Relaxed structures from a DFT study of interstitial O near the interface of amorphous Al2O3 on amorphous InGaZn4O7

They can include metastable forms and reference structures, such as a clean host or a free molecule. Learned potentials proposed many of the starting structures, and made any amorphous part.

A periodic cell (Al52Ga11In11O156Zn44), relaxed in HSE06:
274
Lattice="11 0 0 0 11 0 0 0 25.5228" pbc="T T T"
Al 3.602 1.373 0.044
O 8.558 7.766 0.135
Zn 0.569 1.367 0.213
Zn 5.055 8.671 0.341
Al 10.652 4.582 0.35
Zn 2.224 7.021 0.418
Zn 10.512 7.894 0.371
Ga 6.593 0.474 0.467
In 7.481 5.86 0.515
O 6.996 9.71 0.56
O 6.234 4.071 0.764
O 3.176 8.866 0.764
O 5.942 7.242 1.332
O 3.035 5.603 1.399
Zn 8.623 2.088 1.567
O 3.975 1.891 1.696
O 10.494 1.475 1.865
O 6.777 1.181 2.131
O 10.901 4.458 2.124
O 0.93 7.577 2.099
In 7.744 8.357 2.092
Zn 4.54 6.431 2.38
O 8.382 6.356 2.415
In 5.817 3.061 2.612
Zn 1.41 5.649 2.574
Zn 2.462 8.903 2.64
O 7.921 3.436 2.7
Zn 10.778 10.816 2.819
O 9.566 9.262 2.965
Ga 3.085 0.965 3.052
O 1.728 10.659 3.075
Zn 0.341 2.773 3.189
O 4.918 4.849 3.431
Zn 10.668 7.736 3.605
O 3.848 7.851 3.622
In 8.967 4.818 3.719
O 7.004 9.406 3.687
Zn 6.357 0.337 3.794
O 2.198 2.444 3.808
O 4.423 10.941 3.791
O 1.996 5.467 4.455
Zn 5.272 8.888 4.517
O 5.302 2.444 4.605
Ga 8.701 9.946 4.617
In 3.435 3.844 4.75
O 10.306 0.116 4.795
O 10.305 3.377 4.789
Zn 5.769 5.765 4.931
O 10.006 6.32 4.932
O 1.019 8.402 4.911
Zn 2.677 7.284 5.1
O 7.675 0.353 5.316
Zn 1.1 10.372 5.256
O 7.611 5.065 5.402
Zn 4.399 0.666 5.651
O 6.378 7.41 5.658
In 0.43 4.866 5.755
O 8.996 8.611 5.847
Zn 9.476 1.589 5.879
Ga 8.153 6.875 5.986
O 2.539 0.346 6.169
O 4.667 4.679 6.17
O 5.028 9.803 6.221
In 6.462 3.266 6.257
In 10.831 8.008 6.646
O 1.889 3.633 6.689
O 3.318 7.731 6.858
Zn 6.658 10.796 6.913
Zn 1.559 1.705 7.021
O 8.215 2.439 7.112
O 5.497 1.457 7.155
Zn 5.414 8.189 7.311
Zn 2.973 9.662 7.328
O 0.596 6.208 7.415
O 0.864 9.583 7.414
O 10.748 1.511 7.582
O 8.777 6.905 7.786
Zn 4.721 5.131 8.047
Zn 2.393 6.825 8.249
O 6.282 4.033 8.271
O 6.771 9.582 8.419
Zn 9.691 2.868 8.515
Zn 4.248 1.189 8.613
Ga 2.009 3.86 8.553
O 5.631 6.763 8.592
Zn 0.103 10.869 8.629
Zn 6.976 2.3 8.788
O 2.589 2.147 8.928
Zn 7.332 5.63 8.888
O 3.885 10.304 8.945
Zn 10.265 5.742 8.958
O 3.136 5.15 9.164
In 8.356 8.517 9.197
O 8.823 4.465 9.349
O 0.424 4.051 9.415
O 9.555 10.142 9.657
O 2.353 7.759 9.869
O 5.692 1.381 9.99
O 8.557 2.036 10.056
Zn 5.706 10.234 10.087
O 10.456 7.146 10.28
O 1.194 10.987 10.259
Zn 5.55 7.287 10.443
O 7.555 7.086 10.453
In 2.858 9.625 10.684
Ga 8.594 0.367 10.792
In 2.157 1.707 11.002
Ga 8.429 3.674 11.096
Ga 1.094 7.279 11.078
Zn 3.472 5.119 11.255
O 4.766 8.854 11.262
O 7.243 10.302 11.294
Ga 5.418 2.483 11.413
O 6.616 3.903 11.365
Zn 0.407 4.412 11.379
Zn 10.811 9.996 11.395
O 3.719 3.196 11.55
O 3.473 0.319 11.834
O 9.599 4.929 11.85
Zn 9.002 6.955 11.758
O 4.945 6.149 11.973
O 1.702 5.784 12.059
O 1.205 8.831 12.052
O 9.796 0.437 12.157
O 0.727 2.671 12.158
O 9.415 8.661 12.657
Zn 6.479 5.305 12.782
O 8.452 2.628 12.88
Zn 4.72 7.858 12.994
Zn 7.752 9.587 13.015
O 5.632 1.623 13.14
Ga 10.183 1.984 13.12
Al 4.111 0.544 13.428
O 8 6.242 13.62
Zn 0.026 8.597 13.695
Zn 9.661 5.282 13.799
O 2.992 7.548 13.882
Zn 4.291 3.276 14.05
Al 1.991 6.087 14.028
Ga 7.107 2.427 14.11
O 6.341 8.335 14.098
Zn 1.556 2.693 14.154
O 2.705 4.444 14.226
O 0.206 6.679 14.226
O 3.184 1.675 14.295
O 6.172 4.069 14.332
O 4.219 9.992 14.338
O 0.19 1.244 14.41
O 10.516 3.727 14.394
O 7.209 10.646 14.594
Al 2.847 8.934 14.945
O 1.232 9.642 14.855
Al 7.559 7.322 14.971
Al 5.788 9.769 15.237
Al 0.348 0.011 15.563
O 7.781 1.893 15.763
O 9.025 7.829 15.848
Al 8.108 0.187 15.976
Al 5.87 4.783 16.044
O 4.328 5.707 15.984
O 1.805 6.031 15.979
Al 0.165 6.722 16.048
O 9.694 10.427 15.955
O 4.569 3.262 16.15
Al 10.739 3.786 16.108
Al 2.947 4.451 16.125
O 1.472 3.272 16.249
O 6.8 6.379 16.224
O 5.32 0.175 16.534
O 10.081 5.429 16.578
O 3.168 8.421 16.587
O 6.349 8.909 16.684
O 7.369 4.164 16.969
Al 9.708 8.972 16.966
O 0.862 0.562 17.068
Al 4.815 1.792 17.088
O 0.307 8.2 17.06
O 9.822 2.887 17.236
Al 3.478 6.514 17.372
Al 1.591 2.017 17.518
Al 7.933 2.545 17.513
Al 8.516 5.38 17.524
O 7.712 0.017 17.718
Al 6.395 7.466 17.778
Al 1.895 8.658 17.815
O 3.256 1.53 17.905
O 3.038 4.753 17.898
Al 6.056 10.253 17.954
O 6.139 2.344 18.191
O 4.993 6.572 18.407
O 7.75 6.606 18.558
O 2.389 7.205 18.606
O 9.449 9.437 18.661
O 2.182 10.042 18.819
O 1.063 2.965 18.905
O 8.757 1.907 19.074
Al 10.162 3.083 19.081
O 9.139 4.588 19.082
O 5.955 8.832 19.056
Al 8.909 0.147 19.225
Al 3.294 0.346 19.218
O 5.051 0.131 19.295
Al 2.471 4.213 19.439
Al 5.696 3.117 19.694
O 3.892 3.126 20.022
O 6.416 4.708 20.048
Al 5.157 5.954 20.048
O 1.103 5.306 20.05
Al 8.157 5.636 20.137
O 0.697 8.418 20.128
Al 9.971 8.518 20.058
O 10.64 0.253 20.242
Al 1.998 6.975 20.31
Al 1.152 10.151 20.399
O 9.29 7.015 20.459
Al 5.007 8.67 20.541
O 7.725 10.824 20.548
O 3.526 5.61 20.587
O 2.413 0.438 20.76
Al 6.068 0.365 20.823
O 10.497 3.026 20.918
O 3.281 8.361 20.956
O 5.824 2.075 21.11
O 5.824 7.183 21.156
Al 0.558 4.342 21.381
Al 10.709 1.424 21.644
O 9.497 9.197 21.641
O 5.275 10.01 21.637
Al 4.127 2.635 21.761
O 2.18 3.729 21.987
O 8.378 5.542 22.019
O 1.807 6.658 22.113
Al 9.004 7.298 22.186
Al 8.373 10.494 22.217
O 0.924 10.076 22.332
Al 3.251 5.358 22.444
O 9.221 1.118 22.525
Al 2.314 0.325 22.556
O 4.672 4.112 22.633
O 3.91 1.168 22.739
Al 2.944 8.084 22.727
O 1.028 1.621 22.899
O 10.808 4.785 22.938
O 6.82 0.339 23.003
Al 5.932 7.268 23.036
O 7.608 7.952 22.991
O 4.179 6.841 23.114
O 7.606 3.361 23.308
Al 9.003 4.565 23.316
O 10.421 7.487 23.262
Al 10.591 9.313 23.345
Al 5.035 10.591 23.357
O 3.22 9.859 23.462
Al 7.909 1.643 23.583
Al 0.824 6.359 23.648
Al 1.58 3.262 23.729
Al 6.082 4.249 23.651
O 8.944 9.957 23.881
O 2.247 5.079 24.016
O 6.489 5.875 24.083
O 5.722 8.891 24.052
O 1.935 7.856 24.22
Al 7.677 8.908 24.538
O 2.934 2.723 24.742
Al 2.101 9.584 24.991
O 5.001 0.407 25.055
O 0.342 3.167 25.077
O 9.057 4.75 25.099
O 0.283 9.53 25.052
O 5.338 3.725 25.222
O 7.983 1.485 25.314
O 0.343 6.139 25.416
O 2.163 0.325 25.509
Zn 3.436 4.402 25.504

A periodic cell (Al52Ga11In11O156Zn44, charge -1, net moment 1 μB), relaxed in HSE06:
274
Lattice="11 0 0 0 11 0 0 0 25.5228" pbc="T T T"
Zn 0.733 1.476 0.078
Zn 3.376 4.344 0.187
Zn 2.324 6.907 0.246
Al 10.532 4.668 0.313
O 8.574 7.696 0.26
Zn 5.072 8.827 0.338
Ga 6.591 0.511 0.408
O 5.409 4.301 0.4
Zn 10.533 7.879 0.49
O 7.064 9.732 0.541
O 3.145 8.829 0.74
In 7.389 5.764 0.826
O 5.898 7.269 1.329
Zn 8.65 2.215 1.389
O 3.944 1.786 1.497
O 2.896 5.647 1.517
O 10.519 1.561 1.779
O 6.834 1.308 2.06
O 7.76 3.856 2.086
O 10.722 4.553 2.13
In 7.702 8.461 2.101
O 0.768 7.634 2.177
In 5.674 3.117 2.254
Zn 4.439 6.529 2.358
Zn 2.345 8.876 2.549
Zn 1.247 5.75 2.571
O 8.259 6.512 2.675
Zn 10.68 10.887 2.689
Ga 3.072 0.979 2.887
O 9.51 9.35 2.956
O 1.673 10.691 2.96
Zn 0.326 2.819 3.107
O 4.886 4.885 3.299
In 8.909 4.784 3.63
O 3.767 7.926 3.616
O 6.936 9.584 3.648
O 2.204 2.473 3.691
Zn 10.522 7.79 3.672
O 4.357 0.031 3.797
Zn 6.29 0.606 3.806
O 5.507 2.518 4.351
O 1.926 5.486 4.445
Zn 5.256 8.945 4.422
In 3.429 3.891 4.584
Ga 8.637 10.028 4.584
O 10.274 0.184 4.733
O 10.224 3.388 4.693
Zn 5.792 5.716 4.806
O 9.937 6.326 4.983
O 0.943 8.45 4.956
Zn 1.08 10.418 4.995
Zn 2.605 7.321 5.082
O 7.663 0.438 5.34
O 7.588 4.984 5.321
O 6.364 7.367 5.566
Zn 4.224 0.501 5.671
In 0.368 4.853 5.73
O 8.951 8.652 5.777
Zn 9.418 1.562 5.906
Ga 8.147 6.866 5.877
O 4.629 4.646 6.06
O 2.371 0.212 6.197
In 6.424 3.219 6.169
O 5.051 9.757 6.176
O 1.773 3.583 6.67
In 10.751 8.009 6.665
O 3.255 7.719 6.856
Zn 6.598 10.824 6.881
O 5.337 1.464 6.997
Zn 1.496 1.662 7.026
O 8.174 2.448 7.143
Zn 5.322 8.134 7.205
O 0.548 6.179 7.41
Zn 2.767 9.593 7.432
O 10.684 1.456 7.603
O 8.743 6.933 7.72
O 0.791 9.365 7.733
Zn 4.673 5.141 7.94
O 6.238 4.052 8.183
Zn 2.307 6.819 8.253
O 6.749 9.68 8.435
Zn 9.69 2.862 8.54
Ga 1.963 3.84 8.518
O 5.607 6.77 8.533
Zn 4.228 1.194 8.568
Zn 0.046 10.847 8.679
Zn 6.991 2.385 8.797
Zn 7.303 5.639 8.813
O 2.547 2.124 8.893
O 3.832 10.312 8.923
Zn 10.247 5.734 8.951
O 3.112 5.125 9.1
In 8.304 8.539 9.113
O 8.782 4.484 9.339
O 0.391 4.02 9.42
O 9.489 10.136 9.71
O 5.681 1.427 9.926
O 2.438 7.692 9.917
O 8.558 2.06 10.087
Zn 5.695 10.265 10.091
O 10.486 7.109 10.287
O 1.172 10.987 10.294
O 7.546 7.119 10.407
Zn 5.527 7.294 10.394
In 2.847 9.62 10.683
Ga 8.559 0.387 10.83
In 2.159 1.707 10.986
Ga 8.426 3.696 11.11
Ga 1.119 7.26 11.083
Zn 3.48 5.125 11.215
O 4.772 8.862 11.244
Ga 5.408 2.486 11.395
O 6.611 3.906 11.37
Zn 0.407 4.416 11.383
Zn 10.777 9.973 11.406
O 7.163 10.418 11.384
O 3.709 3.199 11.485
Zn 8.996 6.972 11.715
O 3.502 0.326 11.812
O 9.599 4.945 11.852
O 4.956 6.158 11.947
O 1.202 8.82 12.041
O 1.72 5.768 12.076
O 9.787 0.437 12.177
O 0.732 2.672 12.152
O 9.41 8.664 12.651
Zn 6.478 5.316 12.791
O 8.473 2.656 12.908
Zn 4.74 7.871 12.98
Zn 7.747 9.597 13.03
O 5.639 1.65 13.138
Ga 10.198 1.986 13.118
Al 4.126 0.552 13.414
O 8.012 6.258 13.624
Zn 0.028 8.588 13.694
Zn 9.684 5.312 13.807
O 3.025 7.561 13.9
Al 2.03 6.091 14.043
Ga 7.127 2.431 14.132
Zn 1.571 2.728 14.147
Zn 4.327 3.259 14.104
O 6.348 8.342 14.11
O 2.759 4.455 14.245
O 3.186 1.684 14.264
O 6.196 4.079 14.348
O 0.247 6.695 14.256
O 4.237 10.014 14.345
O 0.198 1.278 14.426
O 10.581 3.773 14.394
O 7.229 10.644 14.625
O 1.244 9.652 14.817
Al 7.58 7.341 14.983
Al 2.861 8.954 14.959
Al 5.795 9.784 15.267
Al 0.381 0.02 15.547
O 7.79 1.893 15.789
O 9.037 7.872 15.861
Al 8.132 0.19 16.003
O 4.374 5.713 16.018
O 1.857 6.033 16
O 9.732 10.454 15.973
Al 10.789 3.796 16.114
Al 5.911 4.782 16.068
Al 0.229 6.735 16.083
O 4.611 3.248 16.183
Al 2.988 4.455 16.153
O 6.862 6.373 16.245
O 1.524 3.268 16.259
O 5.358 0.183 16.568
O 10.121 5.446 16.581
O 3.179 8.484 16.612
O 6.333 8.895 16.702
O 0.976 0.522 17.037
O 7.4 4.154 16.97
Al 9.754 8.996 16.98
O 0.356 8.226 17.081
Al 4.867 1.792 17.157
O 9.87 2.873 17.218
Al 3.517 6.517 17.411
Al 1.658 1.992 17.521
Al 7.975 2.554 17.548
Al 8.541 5.385 17.511
O 7.75 10.983 17.739
Al 6.444 7.466 17.806
O 3.089 4.755 17.923
Al 1.94 8.729 17.881
O 3.311 1.525 17.97
Al 6.088 10.247 17.991
O 6.187 2.341 18.264
O 5.037 6.581 18.441
O 7.784 6.582 18.581
O 2.418 7.229 18.613
O 9.524 9.444 18.683
O 1.117 2.942 18.896
O 2.223 10.1 18.933
O 9.179 4.556 19.036
O 8.83 1.884 19.068
Al 10.23 3.071 19.074
O 6.058 8.819 19.084
O 5.098 0.112 19.341
Al 8.954 0.131 19.26
Al 3.343 0.398 19.357
Al 2.547 4.192 19.47
Al 5.709 3.058 19.801
O 3.904 3.064 20.076
O 6.473 4.645 20.07
O 1.189 5.289 20.057
Al 8.243 5.59 20.134
Al 5.244 5.912 20.067
Al 10.057 8.504 20.066
O 0.782 8.448 20.212
O 10.692 0.259 20.318
Al 2.09 6.956 20.327
O 9.415 6.964 20.417
Al 1.215 10.19 20.54
O 3.627 5.551 20.606
Al 5.109 8.609 20.555
O 7.76 10.832 20.568
Al 6.104 0.334 20.89
O 10.547 3.05 20.889
O 3.398 8.283 20.927
O 2.516 0.449 20.952
O 5.755 2.009 21.218
O 5.948 7.129 21.172
Al 0.635 4.326 21.393
O 9.478 9.142 21.621
Al 10.692 1.484 21.685
O 5.335 9.947 21.652
Al 4.019 2.641 21.887
O 2.294 3.703 22.023
O 8.525 5.465 21.963
O 1.935 6.631 22.108
Al 9.129 7.24 22.151
Al 8.428 10.477 22.233
O 9.194 1.117 22.516
Al 3.335 5.321 22.509
O 0.932 10.111 22.463
Al 3.063 8.023 22.705
Al 2.259 0.386 22.83
O 4.643 4.049 22.819
O 0.955 1.724 22.942
O 6.839 0.255 23.029
O 0.151 4.753 23
O 3.852 1.255 23.066
O 4.293 6.789 23.135
Al 6.046 7.104 23.055
O 7.758 7.682 23.122
O 10.523 7.469 23.212
O 7.392 3.287 23.419
Al 10.635 9.265 23.425
O 3.351 9.723 23.402
Al 5.135 10.347 23.402
Al 8.194 4.84 23.527
Al 7.883 1.63 23.574
Al 0.882 6.335 23.616
Al 1.429 3.466 23.763
O 8.974 9.864 23.875
O 6.603 5.6 24.027
O 5.87 8.722 24.046
Al 5.819 3.92 24.116
O 2.378 5.176 24.121
O 1.973 7.847 24.157
Al 7.752 8.789 24.582
O 2.688 2.796 24.901
Al 2.133 9.52 24.912
O 2.193 0.328 24.999
O 5.453 2.342 24.959
Al 3.779 1.425 25.136
O 0.202 3.242 25.129
O 0.318 9.458 25.124
O 4.966 10.981 25.134
O 8.91 4.869 25.151
O 8.105 1.365 25.27
O 0.353 6.162 25.416

A periodic cell (Al52Ga11In11O156Zn44, charge -2), relaxed in HSE06:
274
Lattice="11 0 0 0 11 0 0 0 25.5228" pbc="T T T"
Zn 0.725 1.448 0.064
Zn 3.449 4.34 0.2
Zn 2.347 6.879 0.213
Ga 6.535 0.623 0.299
Al 10.527 4.666 0.315
O 8.552 7.713 0.253
Zn 5.055 8.906 0.347
O 5.478 4.458 0.478
Zn 10.512 7.864 0.481
O 7.093 9.819 0.497
O 3.095 8.799 0.734
In 7.31 5.78 0.802
O 5.868 7.382 1.348
Zn 8.647 2.191 1.374
O 3.939 1.8 1.483
O 2.894 5.639 1.521
O 10.535 1.555 1.778
O 6.82 1.314 2.023
O 7.796 3.825 2.101
O 10.717 4.564 2.139
In 7.669 8.508 2.063
In 5.691 3.135 2.18
O 0.732 7.633 2.186
Zn 4.442 6.547 2.329
Zn 2.314 8.867 2.531
Zn 1.245 5.758 2.555
O 8.184 6.522 2.666
Zn 10.664 10.886 2.684
Ga 3.069 0.988 2.861
O 9.49 9.359 2.969
O 1.668 10.695 2.956
Zn 0.323 2.828 3.095
O 4.903 4.918 3.293
In 8.897 4.802 3.601
O 3.744 7.936 3.612
O 2.2 2.473 3.694
Zn 10.502 7.801 3.67
O 6.922 9.595 3.658
O 4.351 0.034 3.785
Zn 6.29 0.619 3.752
O 5.479 2.533 4.331
O 1.925 5.484 4.44
Zn 5.212 8.993 4.388
In 3.463 3.899 4.527
Ga 8.621 10.033 4.589
O 10.269 0.189 4.74
O 10.218 3.395 4.695
Zn 5.802 5.744 4.786
O 9.924 6.345 4.98
O 0.941 8.464 4.954
Zn 1.088 10.435 4.967
Zn 2.598 7.315 5.07
O 7.65 0.456 5.329
O 7.589 4.991 5.32
Zn 4.223 0.54 5.646
O 6.371 7.379 5.578
In 0.365 4.858 5.716
O 8.942 8.673 5.81
Zn 9.409 1.584 5.882
Ga 8.15 6.869 5.875
O 4.624 4.658 6.045
In 6.415 3.236 6.143
O 2.37 0.225 6.19
O 5.012 9.766 6.175
O 1.742 3.588 6.69
In 10.759 8.029 6.656
O 3.249 7.709 6.85
Zn 6.579 10.825 6.856
O 5.331 1.476 6.995
Zn 1.475 1.671 7.002
O 8.166 2.462 7.132
Zn 5.311 8.121 7.174
O 0.536 6.189 7.405
Zn 2.792 9.601 7.401
O 10.674 1.45 7.608
O 8.727 6.919 7.727
O 0.816 9.351 7.755
Zn 4.661 5.148 7.92
O 6.226 4.056 8.176
Zn 2.293 6.825 8.251
O 6.742 9.7 8.425
Zn 9.675 2.861 8.528
Ga 1.952 3.839 8.524
O 5.599 6.775 8.529
Zn 4.217 1.197 8.558
Zn 0.053 10.842 8.672
Zn 6.974 2.381 8.772
Zn 7.296 5.637 8.794
O 2.539 2.124 8.903
Zn 10.241 5.736 8.941
O 3.829 10.315 8.923
O 3.107 5.122 9.1
In 8.284 8.539 9.087
O 8.775 4.483 9.34
O 0.382 4.024 9.429
O 9.485 10.123 9.7
O 5.673 1.427 9.921
O 2.448 7.675 9.928
O 8.544 2.054 10.078
Zn 5.686 10.266 10.08
O 10.495 7.09 10.298
O 1.166 10.98 10.299
O 7.543 7.126 10.403
Zn 5.523 7.292 10.389
In 2.841 9.614 10.674
Ga 8.554 0.378 10.812
In 2.158 1.7 10.987
Ga 8.42 3.691 11.1
Ga 1.125 7.245 11.091
Zn 3.482 5.12 11.203
O 4.768 8.86 11.244
Ga 5.406 2.479 11.394
O 6.608 3.898 11.377
Zn 0.399 4.413 11.386
Zn 10.767 9.953 11.396
O 7.156 10.414 11.378
O 3.708 3.194 11.492
Zn 8.994 6.967 11.706
O 3.499 0.316 11.812
O 9.589 4.935 11.856
O 4.956 6.153 11.946
O 1.199 8.811 12.04
O 1.723 5.754 12.085
O 9.781 0.425 12.162
O 0.727 2.665 12.15
O 9.407 8.658 12.65
Zn 6.476 5.31 12.794
O 8.474 2.646 12.909
Zn 4.737 7.867 12.978
Zn 7.741 9.592 13.024
O 5.636 1.64 13.139
Ga 10.195 1.968 13.106
Al 4.122 0.54 13.414
O 8.009 6.252 13.627
Zn 0.026 8.578 13.693
Zn 9.679 5.302 13.811
O 3.026 7.548 13.906
Al 2.033 6.076 14.049
Ga 7.128 2.42 14.134
Zn 1.565 2.721 14.148
Zn 4.327 3.244 14.106
O 6.347 8.338 14.108
O 2.762 4.44 14.249
O 3.178 1.672 14.259
O 6.197 4.069 14.349
O 0.251 6.688 14.26
O 0.191 1.265 14.419
O 10.591 3.773 14.401
O 4.236 10.005 14.351
O 7.228 10.639 14.624
O 1.245 9.643 14.812
Al 7.574 7.335 14.986
Al 2.861 8.942 14.967
Al 5.796 9.778 15.275
Al 0.381 0.009 15.543
O 7.796 1.883 15.79
O 9.037 7.86 15.858
Al 8.134 0.179 16.006
O 4.371 5.691 16.024
O 1.856 6.008 16.002
O 9.733 10.441 15.966
Al 10.799 3.789 16.121
Al 5.916 4.772 16.071
Al 0.236 6.723 16.086
O 4.616 3.228 16.183
Al 2.991 4.433 16.16
O 6.843 6.37 16.238
O 1.53 3.249 16.262
O 5.363 0.171 16.575
O 10.13 5.438 16.591
O 3.177 8.47 16.617
O 6.346 8.888 16.704
O 0.978 0.512 17.029
O 7.412 4.149 16.965
Al 9.756 8.983 16.977
O 0.36 8.214 17.079
Al 4.873 1.779 17.169
O 9.876 2.866 17.221
Al 3.525 6.487 17.427
Al 1.665 1.974 17.528
Al 8.559 5.364 17.529
Al 7.984 2.546 17.551
O 7.756 10.974 17.739
Al 6.446 7.453 17.808
O 3.098 4.725 17.933
Al 1.944 8.71 17.896
O 3.317 1.511 17.976
Al 6.095 10.241 18.006
O 6.197 2.337 18.261
O 5.046 6.556 18.445
O 7.791 6.567 18.577
O 2.417 7.2 18.612
O 9.527 9.429 18.676
O 1.125 2.919 18.901
O 2.232 10.09 18.93
O 9.186 4.538 19.044
O 8.835 1.873 19.067
Al 10.242 3.055 19.086
O 6.05 8.802 19.081
Al 8.964 0.12 19.27
O 5.11 0.114 19.352
Al 3.351 0.388 19.375
Al 2.574 4.166 19.495
Al 5.729 3.035 19.813
O 3.926 3.028 20.098
O 6.489 4.626 20.068
O 1.206 5.258 20.062
Al 8.25 5.571 20.148
Al 5.26 5.89 20.076
Al 10.059 8.482 20.057
O 0.788 8.438 20.195
O 10.684 0.255 20.307
Al 2.098 6.926 20.331
O 9.428 6.939 20.411
Al 1.206 10.185 20.539
O 3.649 5.511 20.612
Al 5.114 8.581 20.56
O 7.758 10.809 20.557
Al 6.115 0.315 20.93
O 2.497 0.433 20.95
O 10.561 3.04 20.894
O 3.403 8.243 20.913
O 5.794 2.001 21.234
O 5.962 7.108 21.172
Al 0.66 4.304 21.412
O 9.47 9.122 21.597
O 5.317 9.924 21.647
Al 10.688 1.474 21.696
Al 4.071 2.624 21.927
O 2.324 3.695 22.037
O 8.528 5.459 21.97
O 1.941 6.6 22.103
Al 9.125 7.234 22.148
Al 8.435 10.463 22.226
O 9.175 1.112 22.491
Al 3.367 5.288 22.54
O 0.903 10.117 22.453
Al 3.06 7.995 22.697
Al 2.246 0.377 22.846
O 0.953 1.731 22.946
O 4.67 4.011 22.897
O 6.838 0.217 23.009
O 3.867 1.198 23.036
O 0.171 4.732 23.015
O 4.297 6.773 23.127
Al 6.055 7.082 23.077
O 7.76 7.685 23.119
O 10.526 7.457 23.197
O 7.413 3.285 23.429
Al 10.637 9.251 23.428
O 3.324 9.691 23.373
Al 5.103 10.311 23.402
Al 8.177 4.841 23.541
Al 7.863 1.622 23.573
Al 0.882 6.324 23.616
Al 1.471 3.466 23.787
O 8.988 9.854 23.853
O 6.603 5.588 24.036
O 5.862 8.699 24.039
O 2.392 5.181 24.141
O 1.957 7.836 24.136
Al 5.838 3.809 24.246
Al 7.736 8.82 24.578
O 2.179 0.326 24.945
O 5.573 2.165 24.929
O 2.787 2.804 24.854
Al 2.123 9.51 24.9
Al 3.874 1.423 25.085
O 0.311 9.444 25.124
O 8.194 1.34 25.247
O 0.277 3.254 25.175
O 8.909 4.877 25.161
O 4.886 10.855 25.155
O 0.351 6.161 25.417
